Relaxed surfaces of FeTlMo2O8 (P-3)

Miller indices refer to the conventional cell with roughly a = 5.6 Å, c = 7.3 Å. A slab's termination, or an adsorbate's site, needn't be the most stable one. Unless it was free, the lattice is the bulk crystal's, which may come from another functional.

A (01-12) slab (8 Fe, 16 Mo, 64 O and 8 Tl atoms), relaxed in r2SCAN+rVV10+U with the first 40 atoms held:
96
Lattice="10.865 0 0 -0.0047 11.9937 0 0 0 26.7852" pbc="T T F"
O 4.293 4.662 11.203
O 9.725 4.662 11.203
Mo -0.003 5.987 11.559
Mo 5.43 5.987 11.559
O 1.658 5.372 11.765
O 7.09 5.372 11.765
Fe 2.714 3.692 11.935
Fe 8.147 3.692 11.935
Tl -0.004 9.689 11.935
Tl 5.428 9.689 11.935
O 3.771 2.011 12.104
O 9.204 2.011 12.104
Mo -0.001 1.396 12.31
Mo 5.432 1.396 12.31
O 1.136 2.722 12.666
O 6.569 2.722 12.666
O 4.906 6.918 12.987
O 10.338 6.918 12.987
O 2.712 10.749 13.122
O 8.144 10.749 13.122
O -0.001 0.327 13.663
O 5.432 0.327 13.663
O 3.237 4.157 13.798
O 8.67 4.157 13.798
O 1.575 8.353 14.119
O 7.007 8.353 14.119
Mo 2.712 9.679 14.476
Mo 8.144 9.679 14.476
O 4.372 9.064 14.681
O 9.805 9.064 14.681
Tl 2.715 1.387 14.851
Tl 8.147 1.387 14.851
Fe -0.004 7.384 14.851
Fe 5.429 7.384 14.851
O 1.053 5.703 15.02
O 6.486 5.703 15.02
Mo 2.713 5.088 15.226
Mo 8.146 5.088 15.226
O 3.851 6.414 15.582
O 9.283 6.414 15.582
O 2.706 3.612 7.421
O 8.139 3.612 7.421
O 3.002 8.588 7.936
O 8.434 8.587 7.935
O 1.459 1.115 8.151
O 6.892 1.115 8.151
Mo 2.658 2.37 8.592
Mo 8.091 2.371 8.592
O 4.291 1.656 8.741
O 9.724 1.656 8.741
O 1.027 10.475 8.875
O 6.459 10.475 8.874
Fe 0.036 0.125 9.044
Fe 5.469 0.125 9.044
Tl 2.798 6.222 8.955
Tl 8.231 6.222 8.955
Mo 2.639 9.733 9.182
Mo 8.071 9.733 9.181
O 3.89 11.023 9.31
O 9.322 11.023 9.308
O 2.175 3.159 10.123
O 7.608 3.159 10.123
O 5.409 7.034 10.183
O 10.841 7.034 10.183
O 2.571 8.837 10.677
O 8.004 8.837 10.677
O 0.513 0.441 10.883
O 5.946 0.441 10.883
O 2.198 10.635 15.902
O 7.63 10.635 15.902
O 0.139 2.239 16.108
O 5.572 2.238 16.109
O 2.735 4.041 16.602
O 8.167 4.041 16.602
O 0.535 7.917 16.662
O 5.968 7.916 16.662
O 4.254 0.053 17.477
O 9.686 0.053 17.475
Mo 0.072 1.343 17.603
Mo 5.505 1.343 17.604
Fe 2.675 10.95 17.742
Fe 8.107 10.95 17.742
Tl 5.345 4.853 17.831
Tl 10.777 4.853 17.831
O 1.684 0.6 17.91
O 7.117 0.6 17.911
O 3.852 9.419 18.044
O 9.284 9.42 18.045
Mo 0.053 8.705 18.194
Mo 5.485 8.705 18.193
O 1.252 9.96 18.634
O 6.684 9.96 18.634
O 5.142 2.488 18.85
O 10.574 2.488 18.849
O 0.004 7.463 19.364
O 5.437 7.463 19.364

A (0001) slab (4 Fe, 8 Mo, 32 O and 4 Tl atoms), relaxed in r2SCAN+rVV10+U:
48
Lattice="5.4334 0 0 0.0019 9.4078 0 0 0 29.4489" pbc="T T F"
Tl 2.707 4.642 7.483
O 2.764 1.845 7.561
O 5.41 6.062 7.593
Mo 2.716 1.614 9.266
Mo 5.428 6.239 9.312
O 1.591 0.313 9.728
O 4.364 1.269 9.835
O 1.671 5.904 9.838
O 4.892 7.861 9.783
O 2.163 3.204 9.885
O 4.287 4.991 9.892
Fe 0.019 0.016 10.892
Fe 2.702 4.696 11.089
O 0.529 1.527 12.127
O 1.089 8.219 12.091
O 3.894 9.089 12.125
O 3.754 3.473 12.232
O 1.112 4.411 12.23
O 3.245 6.224 12.21
Mo 5.428 3.11 12.738
Mo 2.73 7.869 12.684
O 2.694 7.925 14.411
O 0.015 3.047 14.458
Tl 0.034 9.379 14.683
Tl 2.683 4.733 14.765
O 2.7 1.657 14.99
O 0.023 6.187 15.038
Mo 2.721 1.594 16.711
Mo 5.42 6.243 16.765
O 1.603 0.294 17.219
O 4.395 1.231 17.217
O 4.906 7.888 17.239
O 2.186 3.177 17.322
O 4.256 5.023 17.324
O 1.628 5.893 17.358
Fe 0.013 0.008 18.36
Fe 2.697 4.689 18.557
O 0.552 1.5 19.564
O 3.785 3.435 19.614
O 1.046 8.208 19.611
O 3.863 9.121 19.557
O 1.124 4.391 19.721
O 3.259 6.251 19.666
Mo 2.722 7.873 20.137
Mo 5.433 3.091 20.182
O 5.384 2.859 21.888
O 2.74 8.05 21.856
Tl 0.008 0.062 21.966

A (2-1-12) slab (10 Fe, 20 Mo, 80 O and 10 Tl atoms), relaxed in r2SCAN+rVV10+U with the first 52 atoms held:
120
Lattice="9.4078 0 0 0.0027 18.4136 0 0 0 27.4232" pbc="T T F"
Fe 4.704 4.399 11.518
Tl 9.408 9.003 11.518
Fe 4.705 13.606 11.518
Tl 9.41 18.209 11.518
O 6.271 0.018 11.68
O 0.307 2.78 11.743
O 5.917 2.829 11.677
O 6.272 9.225 11.68
O 0.309 11.987 11.743
O 5.918 12.035 11.677
O 6.224 5.656 11.789
O 6.226 14.863 11.789
Mo 7.84 5.786 12.531
Mo 7.841 14.992 12.531
Mo 6.271 1.41 12.698
Mo 6.272 10.617 12.698
O 7.886 1.54 13.441
O 7.888 10.746 13.441
O 4.395 4.416 13.486
O 7.84 7.178 13.549
O 4.397 13.623 13.486
O 7.841 16.385 13.549
O 8.194 4.367 13.552
O 8.195 13.574 13.552
Fe 9.407 2.797 13.712
Tl 4.704 7.4 13.712
Fe 9.408 12.004 13.712
Tl 4.705 16.607 13.712
O 1.213 1.226 13.871
O 5.011 1.177 13.937
O 1.568 7.622 13.874
O 1.214 10.433 13.871
O 5.012 10.384 13.937
O 1.569 16.829 13.874
O 1.52 4.054 13.983
O 1.521 13.261 13.983
Mo 3.135 4.183 14.725
Mo 3.137 13.39 14.725
Mo 1.568 9.015 14.892
Mo 1.569 18.222 14.892
O 3.183 9.144 15.634
O 3.185 18.351 15.634
O 3.489 2.765 15.746
O 9.099 2.814 15.68
O 3.135 5.576 15.743
O 3.49 11.972 15.746
O 9.1 12.02 15.68
O 3.137 14.782 15.743
Fe 4.703 1.194 15.905
Tl 9.407 5.798 15.905
Fe 4.704 10.401 15.905
Tl 9.408 15.004 15.905
O 6.029 4.232 6.93
O 6.029 13.441 6.929
Mo 6.579 4.266 8.531
Mo 6.579 13.473 8.53
O 7.92 5.564 8.718
O 7.921 14.77 8.717
O 7.224 2.704 8.906
O 7.223 11.91 8.904
O 4.305 7.714 9.19
O 4.306 16.921 9.19
Tl 4.941 1.118 9.385
O 1.191 4.23 9.355
O 1.427 7.168 9.422
Tl 4.942 10.325 9.385
O 1.191 13.436 9.354
O 1.428 16.374 9.422
Fe 0.164 5.793 9.456
Fe 0.165 14.999 9.456
O 1.591 1.405 9.635
O 5.13 4.467 9.61
O 1.592 10.61 9.636
O 5.131 13.674 9.61
Mo 3.044 7.357 10.303
Mo 3.045 16.563 10.303
Mo 1.581 2.884 10.491
Mo 1.582 12.091 10.491
O 3.183 3.1 11.22
O 3.185 12.308 11.22
O 3.444 5.927 11.318
O 9.13 6.009 11.305
O 3.446 15.134 11.318
O 9.132 15.216 11.305
O 2.927 8.709 11.386
O 2.927 17.915 11.385
O 6.482 6.092 16.038
O 6.482 15.298 16.037
O 0.277 8.791 16.118
O 5.963 8.873 16.105
O 0.278 17.998 16.118
O 5.965 18.08 16.105
O 6.223 2.493 16.203
O 6.224 11.7 16.203
Mo 7.825 2.709 16.932
Mo 7.826 11.916 16.932
Mo 6.364 7.444 17.12
Mo 6.365 16.651 17.12
O 4.276 1.127 17.814
O 7.815 4.189 17.788
O 4.278 10.333 17.814
O 7.817 13.397 17.787
Tl 4.465 4.475 18.038
O 7.981 7.633 18.002
Fe 9.244 9.008 17.967
Tl 4.466 13.682 18.038
O 7.982 16.839 18.001
Fe 9.245 18.214 17.967
O 8.215 1.363 18.069
O 8.217 10.571 18.069
O 5.103 7.086 18.233
O 5.104 16.293 18.233
O 2.182 2.89 18.517
O 2.186 12.097 18.519
O 1.487 0.029 18.705
O 1.488 9.237 18.706
Mo 2.827 1.327 18.893
Mo 2.83 10.534 18.894
O 3.377 1.361 20.494
O 3.38 10.566 20.495

A (11-22) slab (10 Fe, 20 Mo, 80 O and 10 Tl atoms), relaxed in r2SCAN+rVV10+U with the first 52 atoms held:
120
Lattice="9.4078 0 0 -0.0017 18.4196 0 0 0 27.4133" pbc="T T F"
Fe 0 0 11.514
Tl 4.703 4.605 11.514
Fe -0.001 9.21 11.514
Tl 4.703 13.815 11.514
O 7.84 4.383 11.676
O 7.839 13.593 11.676
O 9.099 1.88 12.095
O 9.099 11.09 12.095
O 3.49 1.928 12.162
O 3.489 11.138 12.162
Mo 6.271 7.823 12.527
Mo 6.27 17.033 12.527
O 6.224 2.243 12.591
O 7.886 8.57 12.629
O 6.223 11.453 12.591
O 7.885 17.78 12.629
Mo 7.839 2.99 12.694
Mo 7.839 12.2 12.694
O 1.213 8.885 13.059
O 5.011 8.933 13.125
O 1.212 18.095 13.059
O 5.01 18.143 13.125
O 6.271 6.43 13.544
O 6.27 15.64 13.544
Fe 4.703 1.603 13.707
Tl -0.001 6.208 13.707
Fe 4.703 10.813 13.707
Tl -0.002 15.418 13.707
O 3.135 5.986 13.869
O 3.134 15.196 13.869
O 4.395 3.484 14.288
O 4.394 12.694 14.288
O 8.193 3.532 14.355
O 8.192 12.742 14.355
Mo 1.567 0.217 14.72
Mo 1.566 9.427 14.72
O 3.183 0.964 14.822
O 1.52 3.847 14.784
O 3.182 10.173 14.822
O 1.519 13.057 14.784
Mo 3.135 4.594 14.887
Mo 3.134 13.803 14.887
O 0.307 1.327 15.318
O 5.917 1.279 15.252
O 0.306 10.536 15.318
O 5.916 10.488 15.252
O 1.566 8.034 15.737
O 1.565 17.244 15.737
Fe -0.001 3.207 15.9
Tl 4.702 7.812 15.9
Fe -0.002 12.417 15.9
Tl 4.702 17.022 15.9
O 7.874 1.161 7.442
O 7.872 10.372 7.442
O 9.072 7.898 7.844
O 9.072 17.107 7.845
O 6.144 8.039 8.162
O 6.144 17.248 8.162
Mo 7.798 8.903 8.345
Mo 7.798 18.112 8.345
O 0.768 5.325 8.903
O 0.767 14.535 8.903
Tl 9.16 2.953 9.115
Tl 9.159 12.163 9.115
Fe 4.796 7.841 9.378
Fe 4.796 17.051 9.378
O 3.22 6.854 9.471
O 3.219 16.064 9.471
O 3.133 2.97 9.567
O 3.133 12.18 9.567
O 4.321 0.386 9.84
O 4.32 9.596 9.84
O 8.094 0.202 10.064
Mo 1.612 6.199 10.117
O 8.094 9.412 10.064
Mo 1.611 15.409 10.117
O 1.454 0.826 10.35
O 1.453 10.036 10.35
Mo 3.079 1.522 10.477
Mo 3.078 10.732 10.477
O 5.798 7.23 10.892
O 0.531 7.421 10.875
O 5.797 16.44 10.892
O 0.53 16.63 10.875
O 1.991 5.066 11.375
O 1.991 14.276 11.375
O 7.414 7.35 16.039
O 7.414 16.56 16.039
O 8.875 4.996 16.538
O 3.608 5.186 16.521
O 8.874 14.206 16.538
O 3.607 14.396 16.521
Mo 6.328 1.685 16.936
Mo 6.327 10.894 16.936
O 7.953 2.381 17.064
O 7.952 11.591 17.064
O 1.312 3.005 17.349
Mo 7.794 6.218 17.297
O 1.311 12.215 17.349
Mo 7.793 15.427 17.297
O 5.085 2.821 17.573
O 5.085 12.03 17.573
O 6.273 0.237 17.847
O 6.272 9.447 17.847
O 6.186 5.563 17.942
O 6.185 14.773 17.942
Fe 4.609 4.576 18.035
Fe 4.609 13.786 18.035
Tl 0.247 0.254 18.299
Tl 0.246 9.464 18.299
O 8.638 7.092 18.51
O 8.637 16.301 18.51
Mo 1.607 3.514 19.068
Mo 1.607 12.723 19.069
O 3.261 4.378 19.251
O 3.261 13.588 19.251
O 0.333 4.52 19.568
O 0.333 13.728 19.57
O 1.532 2.046 19.971
O 1.533 11.255 19.971

A (10-12) slab (8 Fe, 16 Mo, 64 O and 8 Tl atoms), relaxed in r2SCAN+rVV10+U with the first 56 atoms held:
96
Lattice="10.8631 0 0 0.0033 11.9948 0 0 0 30.6751" pbc="T T F"
O 4.297 7.815 12.074
O 9.728 7.815 12.074
O 1.059 11.771 12.205
O 6.49 11.771 12.205
O 1.663 8.526 12.637
O 7.094 8.526 12.637
O 3.853 0.487 12.768
O 9.285 0.487 12.768
O 0.002 4.596 13.123
O 5.433 4.596 13.123
Mo 0.002 8.468 13.282
Mo 5.434 8.468 13.282
Fe 0 0 13.879
Fe 5.432 0 13.879
O 0.523 1.922 13.901
O 5.955 1.922 13.901
Tl 2.717 5.997 13.879
Tl 8.149 5.997 13.879
O 4.912 10.073 13.858
O 10.343 10.073 13.858
Mo 0.001 3.527 14.476
Mo 5.433 3.527 14.476
O 0.002 7.399 14.636
O 5.433 7.399 14.636
O 1.582 11.508 14.991
O 7.013 11.508 14.991
O 3.772 3.469 15.122
O 9.204 3.469 15.122
O 4.376 0.224 15.553
O 9.808 0.224 15.553
O 1.138 4.18 15.684
O 6.57 4.18 15.684
O 2.718 8.289 16.039
O 8.15 8.289 16.039
Mo 2.716 0.166 16.199
Mo 8.147 0.166 16.199
O 2.194 1.77 16.774
O 7.625 1.77 16.774
Fe 2.717 3.693 16.796
Fe 8.148 3.693 16.796
O 3.24 5.615 16.817
O 8.671 5.615 16.817
Tl 0.003 9.69 16.796
Tl 5.434 9.69 16.796
Mo 2.718 7.219 17.393
Mo 8.149 7.219 17.393
O 2.719 11.091 17.552
O 8.15 11.091 17.552
O 4.295 3.206 17.907
O 9.727 3.206 17.907
O 1.057 7.161 18.038
O 6.489 7.161 18.038
O 1.661 3.917 18.47
O 7.093 3.917 18.47
O 3.855 7.872 18.601
O 9.286 7.872 18.601
O 5.732 6.747 7.716
O 0.302 6.752 7.714
Mo 5.396 6.976 9.353
Mo 10.829 6.982 9.351
O 3.695 7.611 9.501
O 9.128 7.617 9.499
O 1.113 8.216 10.041
O 6.544 8.209 10.043
O 0.15 5.431 10.169
O 5.58 5.425 10.171
O 2.634 1.215 10.357
O 8.064 1.216 10.358
Tl 0.063 3.061 10.685
Tl 5.497 3.054 10.687
O 3.188 10.376 10.809
O 8.619 10.376 10.808
Fe 2.768 8.515 10.876
Fe 8.199 8.515 10.876
Mo 2.692 11.953 11.527
Mo 8.124 11.954 11.527
Mo 0.028 3.734 19.148
Mo 5.46 3.734 19.148
Fe 5.384 7.173 19.799
Fe 10.815 7.173 19.799
O 4.965 5.311 19.867
O 10.395 5.312 19.866
Tl 2.654 0.631 19.99
Tl 8.083 0.639 19.989
O 0.083 2.478 20.318
O 5.516 2.477 20.317
O 2.57 10.257 20.506
O 8.004 10.263 20.504
O 1.607 7.471 20.634
O 7.039 7.478 20.632
O 4.455 8.071 21.176
O 9.888 8.076 21.174
Mo 2.754 8.705 21.324
Mo 8.187 8.711 21.322
O 2.418 8.936 22.961
O 7.851 8.941 22.959

A (12-33) slab (8 Fe, 16 Mo, 64 O and 8 Tl atoms), relaxed in r2SCAN+rVV10+U with the first 39 atoms held:
96
Lattice="9.2072 0 0 -1.6027 14.2823 0 0 0 27.7456" pbc="T T F"
O 1.621 11.544 11.625
Fe 6.002 9.969 11.705
O 1.177 8.395 11.786
O 7.93 4.022 11.974
O 4.122 10.362 12.233
Mo 7.389 13.223 12.225
O 3.761 13.28 12.282
Tl 1.399 5.32 12.428
O 7.882 0.279 12.623
O 6.641 11.643 12.574
Mo 3.013 11.7 12.631
O 4.075 6.618 12.881
O 1.621 2.246 13.07
Fe 6.002 0.671 13.15
O -0.426 13.379 13.231
O 6.328 9.007 13.419
O 4.122 1.064 13.678
Mo 7.389 3.926 13.67
O 3.761 3.982 13.727
Tl -0.204 10.305 13.873
O 6.642 2.345 14.019
Mo 3.013 2.402 14.076
O 6.28 5.263 14.068
O 2.472 11.603 14.326
O 0.018 7.231 14.515
Fe 4.4 5.656 14.595
O -0.426 4.081 14.676
O 4.725 13.992 14.864
O 2.52 6.049 15.123
Mo 5.786 8.91 15.115
O 2.158 8.967 15.171
Tl 9.004 1.007 15.318
O 5.039 7.33 15.464
Mo 1.411 7.386 15.521
O 4.677 10.248 15.513
O 2.472 2.305 15.771
Fe 2.797 10.641 16.04
O 7.623 12.215 15.96
O 7.179 9.066 16.121
O 4.656 10.923 7.519
O 2.259 3.765 7.722
O 7.021 12.728 7.888
O 7.147 9.782 7.955
Mo 6.167 11.115 8.328
O 0.947 1.351 8.694
O 4.6 1.435 8.914
Fe 7.371 14.21 8.883
Mo 1.425 3.119 9.037
O 0.523 8.804 9.134
O 7.317 0.682 9.341
O 6.563 3.5 9.333
Tl 2.987 9.659 9.335
O -0.014 4.156 9.421
Mo 6.028 1.863 9.75
O 5.759 11.069 10.097
Fe 7.643 4.891 10.248
O 3.202 6.463 10.21
O 2.469 3.095 10.436
O -1.247 13.419 10.535
O 8.449 6.589 10.58
Mo -0.129 8.311 10.644
O 5.874 5.567 10.795
O 5.211 8.374 10.791
Tl 2.944 0.436 10.866
Mo 4.598 6.746 11.162
O 7.837 9.482 11.23
O 5.669 1.713 11.499
O 4.757 4.658 16.321
O 0.998 11.207 16.599
Mo 4.204 13.841 16.559
Tl 7.455 5.968 16.663
O 4.504 0.694 16.982
O 3.654 12.213 16.972
Mo -0.302 12.327 17.124
O 0.829 7.195 17.223
O 0.264 14.079 17.242
Fe 2.749 1.451 17.444
O 7.854 3.119 17.636
O 5.549 14.227 17.593
O 3.04 9.558 17.681
Mo 4.374 4.481 18.043
Tl 5.877 10.747 18.277
O 1.294 2.327 18.374
O 3.905 2.795 18.418
O 3.076 5.637 18.5
O -0.974 11.808 18.622
Mo -0.137 3.282 18.865
O 5.794 4.827 18.93
Fe 1.441 6.486 18.872
O 0.255 5.056 19.126
Mo 2.649 9.554 19.446
Tl 6.176 1.554 19.556
O 1.707 10.915 19.828
O 1.768 7.953 19.892
O 4.17 9.702 20.247
O 8.404 2.593 20.301

A (3-2-13) slab (8 Fe, 16 Mo, 64 O and 8 Tl atoms), relaxed in r2SCAN+rVV10+U with the first 39 atoms held:
96
Lattice="9.2081 0 0 -1.5977 14.2858 0 0 0 27.7407" pbc="T T F"
O 7.59 7.052 11.623
O 1.951 7.081 11.738
O 4.779 7.403 11.674
Fe 3.208 8.626 11.704
O 8.034 10.201 11.784
Mo 1.82 5.371 12.223
O 1.591 13.614 12.25
Tl -1.395 13.276 12.426
Mo 6.197 6.895 12.629
O 4.828 12.938 12.601
O -0.018 2.065 13.068
O 6.38 2.416 13.119
Fe 4.809 3.64 13.148
O 6.066 5.185 13.114
O 3.551 2.095 13.182
O 3.238 4.864 13.177
O 0.427 5.215 13.228
Mo 3.421 0.385 13.667
O 3.191 8.628 13.695
Tl 0.206 8.29 13.87
O 6.429 7.952 14.046
Mo 7.797 1.909 14.073
O -0.015 11.365 14.512
O 7.667 0.199 14.558
O 3.555 11.394 14.627
O 6.383 11.716 14.563
Fe 4.812 12.939 14.593
O 3.241 14.163 14.622
O 2.028 0.228 14.673
O 4.792 3.642 15.139
Mo 3.424 9.684 15.112
Tl 1.807 3.303 15.315
O 8.03 2.965 15.49
Mo 7.801 11.208 15.518
O 1.586 6.378 15.957
Fe 6.413 7.953 16.037
O 7.67 9.498 16.003
O 4.842 9.177 16.066
O 2.031 9.528 16.117
O 3.347 8.074 6.964
O 8.866 0.227 7.769
O 2.113 5.873 8.446
Mo 3.359 7.276 8.455
O 0.542 2.892 8.587
O 3.488 3.14 8.652
O 4.944 6.628 8.7
Fe 1.907 4.124 8.906
Mo 0.368 1.091 9.032
O 6.318 2.642 8.993
O -0.015 9.334 9.42
O 1.985 0.386 9.466
Tl 6.537 8.791 9.562
Mo 4.785 2.522 9.743
O 3.129 8.52 9.764
O 3.231 12.4 10.141
O 4.509 0.843 10.235
O 6.078 11.996 10.25
O 0.434 12.088 10.295
Fe 1.681 13.539 10.292
O 8.557 1.014 10.449
Tl 7.965 3.697 10.825
O 1.631 4.277 10.809
Mo 0.246 10.345 10.788
Mo 4.627 11.888 11.146
O 4.842 3.576 11.185
O 4.455 10.196 11.656
O 1.639 9.815 11.805
O 7.952 6.712 16.022
O 5.116 6.393 16.114
Mo 5.025 4.69 16.564
O 4.738 13.059 16.617
Tl 1.753 12.739 16.677
Mo 0.181 6.216 16.976
O -1.192 12.292 16.951
Fe 8.008 3.025 17.385
O 0.019 4.47 17.525
O 2.938 1.271 17.556
O 6.433 4.172 17.556
O 3.646 4.456 17.589
O 6.729 1.49 17.739
O 0.143 1.767 18.016
O 6.469 8.043 18.001
Tl 3.084 7.869 18.106
Mo 4.872 14.043 18.088
O 0.448 7.241 18.333
Mo 1.657 1.104 18.722
Fe 7.749 12.365 18.828
O 3.384 13.955 18.932
O 4.704 9.968 19.086
O 6.19 13.381 19.124
O -0.108 13.625 19.181
Mo 6.267 9.266 19.319
O 7.554 10.636 19.339
Tl 4.582 2.694 19.452
O 2.147 2.018 20.097
O 6.262 8.444 20.803

A (21-33) slab (8 Fe, 16 Mo, 64 O and 8 Tl atoms), relaxed in r2SCAN+rVV10+U with the first 55 atoms held:
96
Lattice="9.2063 0 0 1.6035 14.2851 0 0 0 29.6709" pbc="T T F"
O 10.252 12.648 11.333
O 3.184 4.805 11.624
O 9.889 6.115 11.846
Tl 3.406 1.68 11.946
O 7.733 11.53 12.046
O 5.231 12.84 12.267
Mo 1.791 4.961 12.63
O 7.369 4.997 12.559
O 7.684 7.766 12.564
Mo 6.623 3.385 12.706
Fe 9.612 11.315 12.668
O 0.731 0.58 12.772
O 1.045 3.349 12.778
O 4.787 9.79 13.069
O 2.285 11.101 13.291
Tl 5.008 6.666 13.391
O 7.732 2.23 13.491
O 5.23 3.541 13.712
O 8.972 9.983 14.004
O 9.286 12.751 14.009
Fe 0.405 2.016 14.113
Mo 3.394 9.946 14.075
O 2.333 5.566 14.217
O 2.647 8.334 14.223
Mo 8.225 8.371 14.151
O 4.785 0.491 14.514
O 2.284 1.802 14.735
Tl 6.611 11.651 14.835
O 9.334 7.216 14.935
O 6.832 8.527 15.157
O 8.97 0.683 15.448
Mo 3.393 0.647 15.52
O 9.285 3.452 15.454
Fe 2.007 7.002 15.558
Mo 9.828 13.357 15.596
O 3.935 10.551 15.662
O 4.25 13.32 15.667
O 6.388 5.477 15.959
O 3.886 6.787 16.18
Tl 6.61 2.352 16.28
O 1.73 12.202 16.38
O 8.435 13.512 16.602
O 1.367 5.669 16.893
O 1.681 8.438 16.899
Mo 0.62 4.057 17.041
Mo 4.995 5.633 16.965
Fe 3.609 11.987 17.003
O 3.934 1.252 17.107
O 4.249 4.021 17.112
O 7.99 10.462 17.404
O 5.488 11.773 17.625
Tl 8.212 7.338 17.725
O 1.729 2.902 17.825
O 8.434 4.213 18.046
O 2.969 10.655 18.338
O 7.987 4.712 7.058
O 6.743 2.495 8.513
Mo 7.928 3.967 8.572
O 1.644 9.286 8.862
O 9.491 3.421 8.975
O 8.427 10.631 9.167
Mo 9.395 9.379 9.792
Fe 6.505 1.335 9.889
O 7.446 5.174 9.893
O 8.493 7.776 9.896
O 5.801 11.563 9.9
Tl 3.34 10.866 10.237
O 3.26 14.044 10.228
O 8.288 1.047 10.405
O 7.121 14.126 10.447
Fe 8.139 6.414 11.099
Mo 6.512 12.508 11.137
O 5.992 2.652 11.198
Mo 1.847 14.216 11.179
O 9.961 9.854 11.458
O 3.284 13.473 18.279
Fe 3.51 2.666 18.411
O 5.616 6.318 18.514
Mo 2.158 9.09 18.479
Mo 6.69 10.773 18.511
Tl 9.77 12.413 19.142
O 6.044 9.158 19.198
O 3.26 7.932 19.322
O 9.934 9.292 19.405
O 3.825 4.053 19.732
Fe 5.064 7.672 19.746
O 3.258 1.366 19.784
O 7.385 11.714 19.77
Mo 3.893 14.061 19.871
O 4.761 12.822 20.644
O 0.914 0.201 20.848
O 6.281 3.911 21.243
Mo 4.768 4.679 21.174
O 5.007 6.528 21.191
Tl 1.682 2.809 21.479
O 3.815 4.174 22.521
